Relaxed structures from a DFT study of the 180° domain wall on (100) in tetragonal BaTiO3

They can include metastable forms and reference structures, such as a clean host or a free molecule. Learned potentials proposed many of the starting structures, and made any amorphous part.

The unit cell (1 Ba, 3 O and 1 Ti atoms), relaxed in r2SCAN:
5
Lattice="3.9124 0 0 0 3.9124 0 0 0 4.2182" pbc="T T T"
Ba 0 0 0.012
O 1.956 0 1.992
O 0 1.956 1.992
Ti 1.956 1.956 2.201
O 1.956 1.956 4.011

The unit cell (1 Ba, 3 O and 1 Ti atoms), relaxed in PBEsol:
5
Lattice="3.896 0 0 0 3.896 0 0 0 4.1364" pbc="T T T"
O 1.948 0 1.955
O 0 1.948 1.955
Ti 1.948 1.948 2.139
O 1.948 1.948 3.963
Ba 0 0 4.134
